Relaxed structures from a DFT study of a neutral In atom on Al's site in clean AlN(10-10)

They can include metastable forms and reference structures, such as a clean host or a free molecule. Learned potentials proposed many of the starting structures, and made any amorphous part.

A slab (Al79H16InN80), relaxed in r2SCAN+rVV10 with the first 48 atoms held:
176
Lattice="12.4152 0 0 0 9.9456 0 0 0 25" pbc="T T F"
H 0 4.48 6
H 3.104 4.48 6
H 6.208 4.48 6
H 9.311 4.48 6
H 0 9.453 6
H 3.104 9.453 6
H 6.208 9.453 6
H 9.311 9.453 6
H 0 2.213 6.542
H 3.104 2.213 6.542
H 6.208 2.213 6.542
H 9.311 2.213 6.542
H 0 7.186 6.542
H 3.104 7.186 6.542
H 6.208 7.186 6.542
H 9.311 7.186 6.542
Al 0 0 7.501
Al 3.104 0 7.501
Al 6.208 0 7.501
Al 9.311 0 7.501
N 0 1.898 7.501
N 3.104 1.898 7.501
N 6.208 1.898 7.501
N 9.311 1.898 7.501
Al 0 4.973 7.501
Al 3.104 4.973 7.501
Al 6.208 4.973 7.501
Al 9.311 4.973 7.501
N 0 6.871 7.501
N 3.104 6.871 7.501
N 6.208 6.871 7.501
N 9.311 6.871 7.501
Al 1.552 2.486 8.397
Al 4.656 2.486 8.397
Al 7.76 2.486 8.397
Al 10.863 2.486 8.397
N 1.552 4.385 8.397
N 4.656 4.385 8.397
N 7.76 4.385 8.397
N 10.863 4.385 8.397
Al 1.552 7.459 8.397
Al 4.656 7.459 8.397
Al 7.76 7.459 8.397
Al 10.863 7.459 8.397
N 1.552 9.357 8.397
N 4.656 9.357 8.397
N 7.76 9.357 8.397
N 10.863 9.357 8.397
N 1.553 1.88 10.176
N 4.656 1.88 10.175
N 7.758 1.88 10.176
N 10.863 1.88 10.175
Al 1.553 4.949 10.184
Al 4.656 4.949 10.184
Al 7.759 4.949 10.184
Al 10.863 4.949 10.184
N 1.552 6.853 10.175
N 4.656 6.853 10.175
N 7.759 6.853 10.175
N 10.863 6.852 10.175
Al 1.552 9.922 10.183
Al 4.656 9.922 10.183
Al 7.759 9.922 10.183
Al 10.863 9.922 10.183
Al 0.001 2.471 11.079
Al 3.105 2.471 11.081
Al 6.206 2.471 11.081
Al 9.311 2.471 11.079
N 0.001 4.367 11.089
N 3.105 4.367 11.091
N 6.207 4.367 11.091
N 9.311 4.367 11.089
Al 0 7.443 11.079
Al 3.104 7.444 11.08
Al 6.207 7.444 11.08
Al 9.311 7.443 11.079
N 0 9.339 11.087
N 3.104 9.339 11.089
N 6.207 9.339 11.089
N 9.311 9.339 11.087
N 0.001 1.88 12.869
N 3.106 1.88 12.873
N 6.205 1.88 12.873
N 9.31 1.88 12.869
Al 0.002 4.952 12.88
Al 3.106 4.952 12.882
Al 6.206 4.952 12.882
Al 9.31 4.952 12.88
N 0 6.851 12.87
N 3.105 6.852 12.871
N 6.207 6.852 12.871
N 9.311 6.851 12.87
Al 0 9.925 12.877
Al 3.104 9.926 12.879
Al 6.207 9.926 12.879
Al 9.311 9.925 12.877
Al 1.554 2.472 13.762
Al 4.656 2.47 13.772
Al 7.758 2.472 13.762
Al 10.863 2.471 13.757
N 1.555 4.367 13.778
N 4.656 4.366 13.784
N 7.757 4.367 13.778
N 10.863 4.366 13.773
Al 1.552 7.443 13.761
Al 4.656 7.445 13.763
Al 7.76 7.443 13.761
Al 10.863 7.443 13.759
N 1.551 9.339 13.772
N 4.656 9.34 13.774
N 7.76 9.339 13.772
N 10.863 9.338 13.771
N 1.553 1.882 15.557
N 4.656 1.88 15.572
N 7.759 1.881 15.557
N 10.863 1.875 15.55
Al 1.556 4.941 15.584
Al 4.656 4.945 15.59
Al 7.756 4.941 15.584
Al 10.863 4.945 15.577
N 1.551 6.845 15.557
N 4.656 6.848 15.56
N 7.761 6.845 15.557
N 10.863 6.849 15.557
Al 1.552 9.923 15.575
Al 4.656 9.922 15.58
Al 7.76 9.923 15.575
Al 10.863 9.917 15.575
Al 3.105 2.478 16.439
Al 6.206 2.478 16.439
Al 9.315 2.477 16.411
Al 12.411 2.478 16.411
Al 0 7.455 16.414
Al 3.101 7.46 16.41
Al 6.21 7.46 16.41
Al 9.311 7.455 16.414
N 3.102 9.338 16.45
N 6.21 9.338 16.45
N -0.001 4.364 16.46
N 3.109 4.368 16.484
N 6.202 4.368 16.484
N 9.312 4.364 16.46
N 0.001 9.341 16.457
N 9.311 9.341 16.457
N 2.999 1.811 18.231
N 6.313 1.811 18.231
N 9.337 1.851 18.247
N 12.389 1.851 18.247
N 9.316 6.823 18.249
N 12.41 6.823 18.249
N 3.089 6.857 18.241
N 6.222 6.857 18.241
Al 9.317 4.931 18.331
Al 12.41 4.931 18.331
Al 3.082 4.969 18.341
Al 6.229 4.969 18.341
Al 3.083 9.88 18.326
Al 6.229 9.88 18.326
Al 9.316 9.899 18.335
Al 12.41 9.899 18.335
Al 1.505 2.6 18.887
Al 7.806 2.6 18.887
Al 10.863 2.604 18.898
Al 4.656 7.548 18.915
Al 1.537 7.567 18.898
Al 7.774 7.567 18.899
Al 10.863 7.564 18.896
N 1.546 4.347 19.109
N 7.765 4.347 19.109
N 10.863 4.351 19.108
N 1.537 9.308 19.115
N 4.656 9.319 19.093
N 7.774 9.308 19.115
N 10.863 9.309 19.102
N 4.656 4.606 19.217
In 4.656 2.573 19.267

A slab (Al79H16InN80), relaxed in r2SCAN+rVV10 with the first 48 atoms held:
176
Lattice="12.4152 0 0 0 9.9456 0 0 0 25" pbc="T T F"
H 0 4.48 6
H 3.104 4.48 6
H 6.208 4.48 6
H 9.311 4.48 6
H 0 9.453 6
H 3.104 9.453 6
H 6.208 9.453 6
H 9.311 9.453 6
H 0 2.213 6.542
H 3.104 2.213 6.542
H 6.208 2.213 6.542
H 9.311 2.213 6.542
H 0 7.186 6.542
H 3.104 7.186 6.542
H 6.208 7.186 6.542
H 9.311 7.186 6.542
Al 0 0 7.501
Al 3.104 0 7.501
Al 6.208 0 7.501
Al 9.311 0 7.501
N 0 1.898 7.501
N 3.104 1.898 7.501
N 6.208 1.898 7.501
N 9.311 1.898 7.501
Al 0 4.973 7.501
Al 3.104 4.973 7.501
Al 6.208 4.973 7.501
Al 9.311 4.973 7.501
N 0 6.871 7.501
N 3.104 6.871 7.501
N 6.208 6.871 7.501
N 9.311 6.871 7.501
Al 1.552 2.486 8.397
Al 4.656 2.486 8.397
Al 7.76 2.486 8.397
Al 10.863 2.486 8.397
N 1.552 4.385 8.397
N 4.656 4.385 8.397
N 7.76 4.385 8.397
N 10.863 4.385 8.397
Al 1.552 7.459 8.397
Al 4.656 7.459 8.397
Al 7.76 7.459 8.397
Al 10.863 7.459 8.397
N 1.552 9.357 8.397
N 4.656 9.357 8.397
N 7.76 9.357 8.397
N 10.863 9.357 8.397
N 1.552 1.88 10.176
N 4.656 1.88 10.176
N 7.76 1.88 10.177
N 10.863 1.88 10.177
Al 1.552 4.949 10.183
Al 4.655 4.949 10.183
Al 7.76 4.949 10.183
Al 10.863 4.949 10.183
N 1.552 6.853 10.175
N 4.655 6.853 10.175
N 7.76 6.852 10.175
N 10.863 6.852 10.175
Al 1.552 9.922 10.183
Al 4.656 9.922 10.183
Al 7.76 9.922 10.183
Al 10.862 9.922 10.183
Al 0 2.471 11.081
Al 3.104 2.47 11.082
Al 6.207 2.471 11.081
Al 9.311 2.47 11.083
N 0 4.366 11.088
N 3.104 4.367 11.089
N 6.208 4.366 11.087
N 9.311 4.366 11.089
Al 0 7.444 11.078
Al 3.104 7.444 11.08
Al 6.208 7.444 11.078
Al 9.311 7.444 11.078
N 3.104 9.34 11.089
N 6.209 9.34 11.086
N 9.311 9.34 11.092
N 12.414 9.34 11.086
N 0.001 1.88 12.874
N 3.104 1.878 12.875
N 6.207 1.88 12.874
N 9.311 1.879 12.877
Al 0 4.952 12.877
Al 3.104 4.953 12.88
Al 6.207 4.952 12.877
Al 9.311 4.952 12.878
N 0 6.851 12.868
N 3.104 6.854 12.873
N 6.208 6.851 12.868
N 9.311 6.852 12.869
Al 3.104 9.924 12.88
Al 6.21 9.926 12.875
Al 9.311 9.925 12.885
Al 12.413 9.926 12.875
Al 1.553 2.47 13.767
Al 4.654 2.47 13.767
Al 7.758 2.47 13.767
Al 10.865 2.47 13.767
N 1.551 4.365 13.773
N 4.656 4.365 13.773
N 7.759 4.365 13.772
N 10.864 4.365 13.772
Al 1.549 7.446 13.762
Al 4.658 7.446 13.762
Al 7.759 7.444 13.759
Al 10.864 7.444 13.759
N 1.544 9.342 13.767
N 4.663 9.342 13.767
N 7.756 9.34 13.778
N 10.866 9.34 13.778
N 1.559 1.88 15.572
N 4.648 1.88 15.572
N 7.756 1.874 15.569
N 10.867 1.874 15.569
Al 1.545 4.948 15.573
Al 4.663 4.948 15.573
Al 7.759 4.945 15.573
Al 10.864 4.945 15.573
N 1.542 6.846 15.557
N 4.665 6.846 15.557
N 7.759 6.851 15.553
N 10.864 6.851 15.553
Al 1.552 9.919 15.572
Al 4.656 9.919 15.572
Al 7.754 9.915 15.585
Al 10.869 9.915 15.585
Al 0.005 2.469 16.43
Al 3.104 2.507 16.43
Al 6.203 2.469 16.43
Al 9.311 2.485 16.417
Al 3.104 7.447 16.408
Al 9.311 7.447 16.414
Al 6.211 7.463 16.417
Al 12.412 7.463 16.417
N 3.104 9.309 16.378
N 9.311 9.334 16.448
N 3.104 4.39 16.454
N 6.21 4.354 16.456
N 9.311 4.369 16.453
N 12.413 4.354 16.456
N 0.01 9.351 16.485
N 6.198 9.351 16.485
N 9.311 1.854 18.246
N 6.255 6.816 18.224
N 12.368 6.816 18.224
N 0.028 1.855 18.294
N 6.179 1.855 18.294
N 3.104 2.05 18.312
Al 6.246 4.943 18.311
Al 9.311 4.919 18.332
Al 12.377 4.943 18.311
Al 3.104 4.967 18.316
N 9.311 6.817 18.253
N 3.104 6.863 18.251
Al 9.311 9.905 18.312
Al 6.229 9.883 18.388
Al 12.394 9.883 18.388
In 3.104 9.88 18.525
Al 7.761 2.577 18.906
Al 10.862 2.577 18.906
Al 1.524 2.714 18.93
Al 4.684 2.714 18.93
Al 7.776 7.578 18.897
Al 10.847 7.578 18.897
Al 1.504 7.459 18.952
Al 4.704 7.459 18.952
N 7.766 4.324 19.1
N 10.857 4.324 19.1
N 1.532 4.464 19.117
N 4.676 4.464 19.117
N 7.795 9.323 19.104
N 10.827 9.323 19.104
N 1.359 9.174 19.34
N 4.848 9.174 19.34

A slab (Al79H16InN80), relaxed in r2SCAN+rVV10 with the first 48 atoms held:
176
Lattice="12.4152 0 0 0 9.9456 0 0 0 25" pbc="T T F"
H 0 4.48 6
H 3.104 4.48 6
H 6.208 4.48 6
H 9.311 4.48 6
H 0 9.453 6
H 3.104 9.453 6
H 6.208 9.453 6
H 9.311 9.453 6
H 0 2.213 6.542
H 3.104 2.213 6.542
H 6.208 2.213 6.542
H 9.311 2.213 6.542
H 0 7.186 6.542
H 3.104 7.186 6.542
H 6.208 7.186 6.542
H 9.311 7.186 6.542
Al 0 0 7.501
Al 3.104 0 7.501
Al 6.208 0 7.501
Al 9.311 0 7.501
N 0 1.898 7.501
N 3.104 1.898 7.501
N 6.208 1.898 7.501
N 9.311 1.898 7.501
Al 0 4.973 7.501
Al 3.104 4.973 7.501
Al 6.208 4.973 7.501
Al 9.311 4.973 7.501
N 0 6.871 7.501
N 3.104 6.871 7.501
N 6.208 6.871 7.501
N 9.311 6.871 7.501
Al 1.552 2.486 8.397
Al 4.656 2.486 8.397
Al 7.76 2.486 8.397
Al 10.863 2.486 8.397
N 1.552 4.385 8.397
N 4.656 4.385 8.397
N 7.76 4.385 8.397
N 10.863 4.385 8.397
Al 1.552 7.459 8.397
Al 4.656 7.459 8.397
Al 7.76 7.459 8.397
Al 10.863 7.459 8.397
N 1.552 9.357 8.397
N 4.656 9.357 8.397
N 7.76 9.357 8.397
N 10.863 9.357 8.397
N 1.552 1.88 10.176
N 4.656 1.88 10.176
N 7.763 1.879 10.171
N 10.86 1.879 10.171
Al 1.553 4.949 10.185
Al 4.655 4.949 10.185
Al 7.76 4.95 10.184
Al 10.862 4.95 10.184
N 1.552 6.853 10.177
N 4.655 6.853 10.177
N 7.76 6.853 10.176
N 10.862 6.853 10.176
Al 1.551 9.921 10.184
Al 4.656 9.921 10.184
Al 7.76 9.921 10.184
Al 10.862 9.921 10.184
Al 3.104 2.47 11.082
Al 6.213 2.472 11.071
Al 9.311 2.47 11.081
Al 12.409 2.472 11.071
N 0 4.368 11.089
N 3.104 4.366 11.093
N 6.208 4.368 11.089
N 9.311 4.366 11.091
Al -0.001 7.442 11.08
Al 3.104 7.444 11.082
Al 6.209 7.442 11.08
Al 9.311 7.443 11.082
N 3.104 9.341 11.091
N 6.209 9.337 11.088
N 9.311 9.339 11.092
N 12.414 9.337 11.088
N 3.104 1.885 12.88
N 6.223 1.88 12.853
N 9.311 1.878 12.872
N 12.4 1.88 12.852
Al 3.104 4.95 12.886
Al 6.211 4.952 12.881
Al 9.311 4.952 12.882
Al 12.412 4.952 12.881
N 3.104 6.848 12.875
N 6.21 6.85 12.873
N 12.412 6.85 12.873
N 9.311 6.852 12.875
Al 3.104 9.927 12.884
Al 6.21 9.927 12.879
Al 9.311 9.925 12.884
Al 12.413 9.927 12.879
Al 1.528 2.471 13.745
Al 4.68 2.471 13.745
Al 7.763 2.468 13.768
Al 10.86 2.468 13.768
N 1.55 4.371 13.786
N 4.658 4.371 13.786
N 7.761 4.365 13.779
N 10.862 4.365 13.779
Al 1.55 7.448 13.758
Al 4.658 7.448 13.758
Al 7.76 7.445 13.768
Al 10.863 7.445 13.768
N 1.551 9.332 13.767
N 4.657 9.332 13.767
N 7.759 9.341 13.782
N 10.864 9.341 13.782
N 1.401 1.813 15.49
N 4.806 1.813 15.49
N 7.781 1.877 15.57
N 10.842 1.877 15.57
Al 7.763 4.945 15.582
Al 10.86 4.945 15.582
Al 1.535 4.996 15.579
Al 4.673 4.996 15.579
N 7.763 6.846 15.564
N 10.86 6.846 15.564
N 1.541 6.894 15.565
N 4.666 6.894 15.566
Al 1.526 9.883 15.58
Al 4.682 9.883 15.58
Al 7.764 9.919 15.59
Al 10.858 9.919 15.59
Al 6.242 2.483 16.436
Al 9.311 2.486 16.433
Al 12.381 2.483 16.436
Al 3.104 7.469 16.445
Al 6.223 7.459 16.435
Al 9.311 7.45 16.428
Al 12.4 7.459 16.435
In 3.104 2.46 16.501
N 0.001 4.371 16.464
N 6.207 4.371 16.464
N 9.311 4.371 16.469
N 3.104 4.569 16.483
N 6.225 9.333 16.485
N 9.311 9.333 16.47
N 12.398 9.333 16.485
N 3.104 9.381 16.498
N 9.311 1.849 18.268
N 0.011 1.857 18.287
N 6.197 1.858 18.287
Al 6.215 4.925 18.336
Al 9.311 4.925 18.344
Al 12.408 4.925 18.336
N 6.221 6.819 18.265
N 9.311 6.824 18.269
N 12.402 6.819 18.265
N 3.104 6.857 18.293
Al 9.311 9.896 18.343
Al 3.104 4.971 18.37
Al 0 9.895 18.358
Al 3.104 9.866 18.446
Al 6.207 9.895 18.358
N 3.104 1.798 18.588
Al 7.763 2.585 18.917
Al 10.86 2.585 18.917
Al 1.533 7.545 18.929
Al 4.675 7.545 18.929
Al 7.764 7.569 18.913
Al 10.859 7.569 18.913
Al 1.529 2.606 19.024
Al 4.679 2.606 19.024
N 7.761 4.334 19.109
N 10.862 4.334 19.109
N 1.548 4.365 19.115
N 4.659 4.365 19.115
N 1.526 9.285 19.149
N 4.681 9.285 19.149
N 7.764 9.317 19.119
N 10.858 9.317 19.119

A slab (Al79H16InN80), relaxed in r2SCAN+rVV10 with the first 48 atoms held:
176
Lattice="12.4152 0 0 0 9.9456 0 0 0 25" pbc="T T F"
H 0 4.48 6
H 3.104 4.48 6
H 6.208 4.48 6
H 9.311 4.48 6
H 0 9.453 6
H 3.104 9.453 6
H 6.208 9.453 6
H 9.311 9.453 6
H 0 2.213 6.542
H 3.104 2.213 6.542
H 6.208 2.213 6.542
H 9.311 2.213 6.542
H 0 7.186 6.542
H 3.104 7.186 6.542
H 6.208 7.186 6.542
H 9.311 7.186 6.542
Al 0 0 7.501
Al 3.104 0 7.501
Al 6.208 0 7.501
Al 9.311 0 7.501
N 0 1.898 7.501
N 3.104 1.898 7.501
N 6.208 1.898 7.501
N 9.311 1.898 7.501
Al 0 4.973 7.501
Al 3.104 4.973 7.501
Al 6.208 4.973 7.501
Al 9.311 4.973 7.501
N 0 6.871 7.501
N 3.104 6.871 7.501
N 6.208 6.871 7.501
N 9.311 6.871 7.501
Al 1.552 2.486 8.397
Al 4.656 2.486 8.397
Al 7.76 2.486 8.397
Al 10.863 2.486 8.397
N 1.552 4.385 8.397
N 4.656 4.385 8.397
N 7.76 4.385 8.397
N 10.863 4.385 8.397
Al 1.552 7.459 8.397
Al 4.656 7.459 8.397
Al 7.76 7.459 8.397
Al 10.863 7.459 8.397
N 1.552 9.357 8.397
N 4.656 9.357 8.397
N 7.76 9.357 8.397
N 10.863 9.357 8.397
N 1.549 1.882 10.177
N 4.656 1.88 10.177
N 7.763 1.882 10.177
N 10.863 1.88 10.178
Al 1.55 4.948 10.184
Al 4.656 4.95 10.185
Al 7.762 4.948 10.184
Al 10.863 4.949 10.185
N 1.548 6.851 10.175
N 4.656 6.854 10.179
N 7.763 6.851 10.175
N 10.863 6.853 10.177
Al 1.543 9.924 10.177
Al 4.656 9.92 10.181
Al 7.768 9.924 10.177
Al 10.863 9.922 10.186
Al -0.001 2.471 11.086
Al 3.103 2.471 11.08
Al 6.209 2.471 11.08
Al 9.313 2.471 11.086
N -0.001 4.367 11.094
N 3.102 4.365 11.089
N 6.209 4.365 11.089
N 9.312 4.367 11.094
Al -0.001 7.443 11.084
Al 3.099 7.445 11.078
Al 6.213 7.445 11.078
Al 9.312 7.443 11.084
N 3.09 9.341 11.066
N 6.222 9.341 11.066
N 9.313 9.34 11.095
N 12.413 9.34 11.095
Al 3.089 9.926 12.848
Al 6.222 9.926 12.848
N 0 1.878 12.88
N 3.108 1.884 12.879
N 6.204 1.884 12.879
N 9.312 1.878 12.88
Al 3.092 4.957 12.877
Al 6.22 4.957 12.877
Al 9.313 4.953 12.886
Al 12.414 4.953 12.886
N 3.087 6.845 12.868
N 6.225 6.845 12.868
N 9.314 6.854 12.878
N 12.413 6.854 12.878
Al 9.314 9.924 12.888
Al 12.413 9.924 12.888
N 4.656 9.278 13.608
Al 4.656 7.41 13.743
Al 1.552 2.468 13.774
Al 4.656 2.523 13.754
Al 7.759 2.468 13.774
Al 10.863 2.472 13.773
N 1.549 4.362 13.783
N 4.656 4.411 13.77
N 7.762 4.362 13.783
N 10.863 4.367 13.784
Al 1.548 7.446 13.773
Al 7.763 7.446 13.773
Al 10.863 7.442 13.776
N 1.554 9.346 13.79
N 7.758 9.346 13.79
N 10.863 9.34 13.789
N 1.554 1.882 15.579
N 7.757 1.882 15.579
N 10.863 1.878 15.572
N 4.656 2.085 15.58
Al 10.863 4.943 15.592
Al 1.535 4.95 15.585
Al 4.656 4.953 15.594
Al 7.777 4.95 15.585
N 1.531 6.841 15.564
N 7.78 6.841 15.564
N 10.863 6.846 15.574
N 4.656 6.879 15.582
Al 1.509 9.917 15.606
In 4.656 9.91 15.616
Al 7.802 9.917 15.606
Al 10.863 9.92 15.597
Al 3.08 2.544 16.45
Al 6.231 2.544 16.45
Al 9.315 2.48 16.44
Al 12.411 2.48 16.44
Al 9.318 7.456 16.439
Al 12.409 7.456 16.439
N 3.087 4.421 16.486
N 6.225 4.421 16.486
N 9.316 4.363 16.476
N 12.411 4.363 16.476
Al 3.07 7.406 16.463
Al 6.242 7.406 16.463
N 9.336 9.34 16.492
N 12.391 9.34 16.492
N 2.933 9.266 16.592
N 6.379 9.266 16.592
N 3.094 1.853 18.271
N 6.217 1.853 18.271
N 9.315 1.85 18.278
N 12.411 1.85 18.278
N 0.003 6.828 18.277
N 3.099 6.823 18.316
N 6.213 6.823 18.316
N 9.308 6.828 18.277
Al 0.001 4.928 18.351
Al 3.1 4.93 18.376
Al 6.212 4.93 18.376
Al 9.31 4.928 18.351
Al 3.065 9.899 18.404
Al 6.246 9.899 18.404
Al 9.318 9.896 18.376
Al 12.409 9.896 18.376
Al 1.544 2.588 18.929
Al 4.656 2.577 18.911
Al 7.767 2.588 18.929
Al 10.863 2.596 18.921
Al 1.544 7.576 18.946
Al 4.656 7.58 18.925
Al 7.768 7.576 18.946
Al 10.863 7.562 18.925
N 1.546 4.336 19.127
N 4.656 4.325 19.114
N 7.766 4.336 19.127
N 10.863 4.346 19.116
N 4.656 9.334 19.114
N 10.863 9.308 19.141
N 1.526 9.321 19.199
N 7.786 9.321 19.199

A slab (Al79H16InN80), relaxed in r2SCAN+rVV10 with the first 48 atoms held:
176
Lattice="12.4152 0 0 0 9.9456 0 0 0 25" pbc="T T F"
H 0 4.48 6
H 3.104 4.48 6
H 6.208 4.48 6
H 9.311 4.48 6
H 0 9.453 6
H 3.104 9.453 6
H 6.208 9.453 6
H 9.311 9.453 6
H 0 2.213 6.542
H 3.104 2.213 6.542
H 6.208 2.213 6.542
H 9.311 2.213 6.542
H 0 7.186 6.542
H 3.104 7.186 6.542
H 6.208 7.186 6.542
H 9.311 7.186 6.542
Al 0 0 7.501
Al 3.104 0 7.501
Al 6.208 0 7.501
Al 9.311 0 7.501
N 0 1.898 7.501
N 3.104 1.898 7.501
N 6.208 1.898 7.501
N 9.311 1.898 7.501
Al 0 4.973 7.501
Al 3.104 4.973 7.501
Al 6.208 4.973 7.501
Al 9.311 4.973 7.501
N 0 6.871 7.501
N 3.104 6.871 7.501
N 6.208 6.871 7.501
N 9.311 6.871 7.501
Al 1.552 2.486 8.397
Al 4.656 2.486 8.397
Al 7.76 2.486 8.397
Al 10.863 2.486 8.397
N 1.552 4.385 8.397
N 4.656 4.385 8.397
N 7.76 4.385 8.397
N 10.863 4.385 8.397
Al 1.552 7.459 8.397
Al 4.656 7.459 8.397
Al 7.76 7.459 8.397
Al 10.863 7.459 8.397
N 1.552 9.357 8.397
N 4.656 9.357 8.397
N 7.76 9.357 8.397
N 10.863 9.357 8.397
N 1.556 1.887 10.185
N 4.651 1.887 10.185
N 7.759 1.88 10.18
N 10.864 1.88 10.18
Al 7.761 4.949 10.187
Al 10.862 4.949 10.187
Al 1.54 4.954 10.183
Al 4.668 4.954 10.183
N 1.535 6.845 10.174
N 4.672 6.845 10.174
N 7.761 6.855 10.179
N 10.861 6.855 10.179
Al 1.539 9.925 10.165
Al 4.668 9.925 10.165
Al 7.761 9.921 10.188
Al 10.862 9.921 10.188
N 3.104 9.275 10.931
Al -0.001 2.469 11.092
Al 3.104 2.527 11.072
Al 6.208 2.469 11.092
Al 9.311 2.471 11.087
N 3.104 4.414 11.086
N 6.211 4.363 11.099
N 9.311 4.367 11.097
N 12.411 4.363 11.099
Al 3.104 7.406 11.063
Al 6.211 7.446 11.09
Al 9.311 7.442 11.09
Al 12.411 7.446 11.09
N 0 9.347 11.107
N 6.208 9.347 11.107
N 9.311 9.34 11.099
N 0.001 1.884 12.892
N 6.207 1.884 12.892
N 9.311 1.882 12.882
N 3.104 2.092 12.892
Al 3.104 4.959 12.899
Al 6.224 4.957 12.889
Al 9.311 4.95 12.892
Al 12.399 4.957 12.889
N 6.228 6.844 12.878
N 9.311 6.848 12.883
N 12.395 6.844 12.878
N 3.104 6.88 12.894
In 3.104 9.923 12.915
Al 6.252 9.925 12.908
Al 9.311 9.928 12.893
Al 12.37 9.925 12.908
Al 1.529 2.528 13.797
Al 4.678 2.528 13.797
Al 7.765 2.471 13.785
Al 10.858 2.471 13.785
N 1.535 4.414 13.804
N 4.673 4.414 13.804
N 7.765 4.364 13.795
N 10.858 4.364 13.795
Al 1.519 7.404 13.805
Al 4.689 7.404 13.805
Al 7.768 7.445 13.783
Al 10.855 7.445 13.783
N 7.789 9.34 13.804
N 10.834 9.34 13.804
N 1.382 9.271 13.9
N 4.825 9.271 13.9
N 1.546 1.88 15.584
N 4.661 1.88 15.584
N 7.762 1.875 15.585
N 10.861 1.875 15.585
Al 1.547 4.949 15.62
Al 4.661 4.949 15.62
Al 7.761 4.945 15.601
Al 10.862 4.945 15.601
N 1.548 6.842 15.612
N 4.66 6.842 15.612
N 7.76 6.851 15.585
N 10.863 6.851 15.585
Al 1.519 9.916 15.647
Al 4.689 9.916 15.647
Al 7.767 9.914 15.612
Al 10.855 9.914 15.612
Al 3.104 2.477 16.444
Al 9.311 2.481 16.449
Al 6.214 2.48 16.452
Al 12.409 2.48 16.452
N 3.104 4.361 16.485
N 6.214 4.364 16.49
N 9.311 4.367 16.485
N 12.409 4.364 16.49
Al 3.104 7.457 16.452
Al 6.215 7.456 16.459
Al 9.311 7.453 16.451
Al 12.408 7.456 16.459
N 3.104 9.346 16.486
N 6.232 9.341 16.526
N 9.311 9.338 16.502
N 12.391 9.341 16.526
N 3.104 1.852 18.285
N 6.21 1.853 18.293
N 9.311 1.852 18.289
N 12.413 1.853 18.293
N 3.104 6.827 18.291
N 6.212 6.825 18.296
N 9.311 6.827 18.288
N 12.411 6.825 18.296
Al 3.104 4.927 18.361
Al 6.211 4.926 18.366
Al 9.311 4.927 18.362
Al 12.412 4.926 18.366
Al 3.104 9.899 18.37
Al 6.218 9.899 18.388
Al 9.311 9.897 18.379
Al 12.405 9.899 18.388
Al 1.552 2.594 18.927
Al 4.656 2.594 18.927
Al 7.762 2.594 18.934
Al 10.861 2.594 18.934
Al 1.55 7.565 18.933
Al 4.657 7.565 18.933
Al 7.763 7.566 18.941
Al 10.86 7.566 18.941
N 1.552 4.343 19.125
N 4.656 4.343 19.125
N 7.762 4.343 19.132
N 10.861 4.343 19.132
N 1.552 9.315 19.135
N 4.656 9.315 19.135
N 7.765 9.314 19.159
N 10.858 9.314 19.159
